Relaxed point defects in Ra3GaN3 (P4/mmm)

Each is one defect in a periodic cell, named by the atoms that it adds and removes. Nearby atoms may have rearranged, and its site needn't be the most stable one. Unless it was free, the lattice is the bulk crystal's, which may come from another functional.

One N vacancy (Ga8N23Ra24), relaxed in r2SCAN:
55
Lattice="-8.6793 -8.6793 0 0 8.6793 9.4728 -17.3587 17.3587 18.9456" pbc="T T T"
Ra -4.182 -4.182 0
N -2.17 -2.17 0
Ra -0.157 -0.157 0
Ra -6.51 -2.184 2.611
Ra -2.155 2.17 2.611
N -8.636 -4.383 2.96
N -4.314 -0.025 2.963
Ga -4.387 0.048 4.736
N -8.636 0.043 6.513
N -4.383 4.297 6.513
Ra -10.849 -2.17 6.811
Ra -6.51 2.17 6.859
Ra -17.331 0.027 9.473
Ra -13.046 0.027 9.473
N -15.189 2.17 9.473
N -10.765 2.17 9.473
Ra -13.046 4.312 9.473
Ra -8.837 4.497 9.473
N -6.51 6.425 9.473
N -10.849 6.51 9.473
Ra -15.189 6.524 12.083
Ra -10.849 6.51 12.134
Ra -10.864 10.849 12.083
Ra -6.51 10.849 12.081
N -17.384 4.365 12.436
N -12.994 4.365 12.436
N -13.062 8.722 12.432
N -8.705 8.654 12.436
Ga -17.311 8.727 14.21
Ga -13.067 8.727 14.21
Ga -8.632 8.727 14.208
Ga -13.067 12.971 14.21
Ga -8.632 12.971 14.208
Ga -4.387 12.971 14.208
N -17.384 8.654 15.982
N -12.994 8.654 15.982
N -12.994 13.044 15.982
N -8.636 12.976 15.986
Ra -19.529 6.51 16.284
Ra -15.189 6.495 16.335
Ra -15.189 10.849 16.337
Ra -10.835 10.849 16.335
N -19.613 10.849 18.946
Ra -17.331 12.992 18.946
N -15.189 15.273 18.946
Ra -12.862 17.201 18.946
Ra -19.529 15.189 21.607
Ra -15.189 19.529 21.559
N -21.741 12.976 21.905
N -17.316 17.402 21.905
Ga -17.311 21.651 23.683
N -21.741 17.402 25.459
N -17.384 21.724 25.455
Ra -23.868 15.203 25.808
Ra -19.543 19.529 25.808
